Relaxed structures from a DFT study of these cases:
- the reaction C3H7Cl2OSi* + H* → C3H8Cl2OSi at a full inhibitor layer of trichloro(propyl)silane (bound by Si(nPr)Cl3 + H* → SiC3H7Cl2* + HCl; 2.7 per nm²) on amorphous Al2O3 with 7.2 OH per nm²
- the reaction C3H7Cl2Si* + H* → C3H8 + Cl2Si* at a full inhibitor layer of trichloro(propyl)silane (bound by Si(nPr)Cl3 + H* → SiC3H7Cl2* + HCl; 2.7 per nm²) on amorphous Al2O3 with 7.2 OH per nm²

They can include metastable forms and reference structures, such as a clean host or a free molecule. Learned potentials proposed many of the starting structures, and made any amorphous part.

A slab (Al36C6Cl4H24O60Si2), relaxed in r2SCAN+rVV10 with the first 52 atoms held:
132
Lattice="10.3634 0 0 -0.0736 10.699 0 0 0 32.5" pbc="T T F"
H 0.559 4.656 6
H 9.607 0.713 6.199
H 5.632 10.403 6.731
O 0.467 5.129 6.829
O 9.748 10.666 6.761
H 9.216 6.821 7.071
O 5.081 10.394 7.52
H 5.85 3.325 7.611
H 1.074 0.032 7.696
O 8.667 6.339 7.703
O 9.895 2.857 7.856
O 7.309 9.059 7.923
O 7.394 1.112 8.008
O 5.21 2.731 8.013
O 2.407 3.369 8.13
Al 9.449 4.684 8.081
Al 1.776 5.05 8.104
O 2.843 6.349 8.106
Al 8.641 10.293 8.097
O 1.708 0.529 8.281
Al 1.059 2.227 8.485
Al 5.694 1.061 8.626
O 7.882 4.029 8.639
O 9.609 8.793 8.656
Al 8.473 2.212 8.85
Al 5.698 9.097 8.78
Al 8.071 7.672 8.858
O 3.776 9.044 9.201
Al 3.864 3.176 9.336
O 0.419 4.942 9.326
O 9.387 0.712 9.424
Al 3.141 7.388 9.432
O 4.031 1.361 9.509
O 6.329 7.542 9.528
Al 2.936 10.63 9.5
O 5.972 10.427 9.972
Al 6.879 4.149 10.114
O 0.801 2.328 10.245
O 5.134 4.168 10.174
Al 10.305 8.272 10.16
O 1.593 7.613 10.329
O 9.011 7.104 10.36
O 7.605 2.534 10.503
O 2.728 4.054 10.619
Al 0.226 0.58 10.739
O 4.096 6.629 10.674
Al 0.954 4.024 10.781
O 1.936 10.629 10.955
O 7.274 5.504 11.122
Al 5.875 6.843 11.183
O 9.971 9.604 11.252
Al 4.009 4.947 11.604
Al 8.884 5.92 11.697
Al 5.943 10.149 11.685
O 10.095 4.574 11.973
Al 1.974 7.259 12.043
Al 8.081 1.765 12.062
O 9.838 1.371 12.207
O 6.329 8.413 12.188
O 7.313 0.272 12.406
O 2.489 5.666 12.591
O 5.224 5.96 12.616
O 4.454 10.585 12.632
O 0.308 7.491 12.727
Al 2.567 10.425 12.658
O 4.509 3.568 12.823
O 2.774 8.55 12.91
Al 10.071 9.194 12.905
O 7.557 2.972 13.208
O 2.305 1.447 13.297
O 8.663 5.953 13.499
O 0.916 10.229 13.548
Al 0.424 1.241 13.73
Al 3.508 2.543 13.816
Al 9.787 4.399 13.85
Al 7.065 8.574 13.828
Al 5.997 3.257 13.858
O 8.83 8.659 14.013
Al 2.296 5.435 14.331
Al 5.172 6.172 14.31
Al 5.012 0.053 14.393
O 0.254 2.91 14.407
Al 9.995 7.103 14.477
O 4.993 1.84 14.57
O 0.6 5.588 14.576
Al 2.842 8.372 14.689
O 2.613 3.758 14.778
O 6.534 7.172 14.771
O 6.535 10.025 14.77
O 9.423 0.858 14.927
H 1.663 3.38 14.862
O 6.05 4.725 14.911
O 3.52 6.651 14.888
Al 7.666 5.639 15.049
O 3.709 9.772 15.133
O 8.672 4.184 15.312
O 1.125 8.078 15.293
Al 8.036 0.033 15.599
Al 9.223 2.534 15.727
O 8.873 6.773 15.929
H 0.89 8.619 16.063
O 7.586 1.67 16.243
H 8.484 7.605 16.24
O 8.327 9.55 16.832
H 7.046 1.9 17
Cl 2.537 1.634 17.137
O 10.055 2.552 17.259
H 6.701 7.523 17.606
Cl 1.66 4.783 17.793
Si 1.053 2.8 18.022
H 7.463 5.168 18.103
Si 8.848 9.325 18.325
Cl 0.555 9.495 18.32
H 5.751 5.411 18.503
H 9.111 6.95 18.471
C 6.965 7.214 18.624
C 6.77 5.708 18.759
C 8.406 7.641 18.949
H 6.267 7.742 19.28
H 3.737 3.035 19.482
Cl 8.201 0.11 19.557
C 0.952 2.441 19.838
H 6.973 5.375 19.78
H 0.985 1.35 19.945
H 8.6 7.581 20.024
H 10.301 2.738 20.125
H 3.541 1.613 20.504
C 3.421 2.699 20.472
H 1.886 4.188 20.687
C 1.98 3.101 20.762
H 4.102 3.136 21.204
H 1.733 2.841 21.796

A slab (Al36C6Cl6H24O61Si3), relaxed in r2SCAN+rVV10 with the first 52 atoms held:
136
Lattice="10.3634 0 0 -0.0736 10.699 0 0 0 32.5" pbc="T T F"
H 0.559 4.656 6
H 9.607 0.713 6.199
H 5.632 10.403 6.731
O 0.467 5.129 6.829
O 9.748 10.666 6.761
H 9.216 6.821 7.071
O 5.081 10.394 7.52
H 5.85 3.325 7.611
H 1.074 0.032 7.696
O 8.667 6.339 7.703
O 9.895 2.857 7.856
O 7.309 9.059 7.923
O 7.394 1.112 8.008
O 5.21 2.731 8.013
O 2.407 3.369 8.13
Al 9.449 4.684 8.081
Al 1.776 5.05 8.104
O 2.843 6.349 8.106
Al 8.641 10.293 8.097
O 1.708 0.529 8.281
Al 1.059 2.227 8.485
Al 5.694 1.061 8.626
O 7.882 4.029 8.639
O 9.609 8.793 8.656
Al 8.473 2.212 8.85
Al 5.698 9.097 8.78
Al 8.071 7.672 8.858
O 3.776 9.044 9.201
Al 3.864 3.176 9.336
O 0.419 4.942 9.326
O 9.387 0.712 9.424
Al 3.141 7.388 9.432
O 4.031 1.361 9.509
O 6.329 7.542 9.528
Al 2.936 10.63 9.5
O 5.972 10.427 9.972
Al 6.879 4.149 10.114
O 0.801 2.328 10.245
O 5.134 4.168 10.174
Al 10.305 8.272 10.16
O 1.593 7.613 10.329
O 9.011 7.104 10.36
O 7.605 2.534 10.503
O 2.728 4.054 10.619
Al 0.226 0.58 10.739
O 4.096 6.629 10.674
Al 0.954 4.024 10.781
O 1.936 10.629 10.955
O 7.274 5.504 11.122
Al 5.875 6.843 11.183
O 9.971 9.604 11.252
Al 4.009 4.947 11.604
Al 8.886 5.931 11.687
Al 5.95 10.149 11.668
O 10.067 4.564 11.958
Al 8.071 1.771 12.056
Al 1.956 7.266 12.068
O 9.814 1.366 12.2
O 6.324 8.413 12.18
O 7.273 0.3 12.46
O 4.462 10.598 12.549
O 2.459 5.647 12.572
O 5.231 5.95 12.617
O 0.241 7.471 12.691
O 4.481 3.576 12.811
Al 2.578 10.364 12.759
Al 10.04 9.187 12.901
O 2.729 8.498 13.021
O 7.559 2.999 13.195
O 2.279 1.45 13.298
O 8.619 5.949 13.493
O 0.874 10.219 13.555
Al 0.423 1.234 13.702
Al 3.48 2.553 13.801
Al 5.982 3.289 13.809
Al 9.739 4.375 13.813
Al 7.016 8.547 13.825
O 8.772 8.678 14.006
Al 5.004 0.105 14.288
Al 2.262 5.431 14.311
Al 5.128 6.16 14.312
O 0.218 2.901 14.373
Al 9.939 7.066 14.422
O 5.001 1.876 14.549
O 0.554 5.547 14.54
O 2.582 3.742 14.812
O 6.494 7.161 14.786
O 6.466 9.994 14.793
O 9.444 0.85 14.941
H 1.628 3.374 14.865
O 6.025 4.713 14.91
O 3.496 6.601 14.882
Al 2.801 8.402 14.913
O 3.505 10.022 14.873
Al 7.63 5.629 15.047
O 0.98 8.011 15.244
O 8.642 4.179 15.309
Al 8.02 0.022 15.501
Al 9.219 2.536 15.685
O 8.842 6.754 15.931
O 7.599 1.638 16.22
H 8.466 7.59 16.239
H 0.988 7.733 16.169
H 6.8 1.997 16.607
O 2.938 8.344 16.813
O 8.437 9.607 16.811
O 10.153 2.619 17.177
Cl 0.907 10.533 17.639
Cl 1.231 5.26 17.723
Si 2.826 9.421 17.914
Cl 4.156 0.314 17.956
Si 9.198 9.687 18.184
Si 0.132 3.608 18.36
H 0.031 7.628 18.678
H 8.685 7.469 18.928
Cl 8.727 4.384 19.137
C 9.531 8.141 19.118
H 2.004 2.399 19.297
Cl 8.558 0.464 19.383
C 1.073 2.782 19.732
Cl 2.726 8.668 19.791
H 0.473 1.899 19.973
H 2.527 5.202 20.139
C 9.731 8.352 20.627
H 3.498 3.847 20.701
H 0.123 9.124 20.797
C 2.615 4.451 20.924
H 0.698 6.664 20.897
C 1.372 3.574 21.014
H 8.805 8.736 21.061
H 9.372 6.303 21.23
H 0.503 4.181 21.287
C 10.143 7.067 21.33
H 1.507 2.863 21.835
H 2.795 4.968 21.869
H -0.046 7.243 22.393
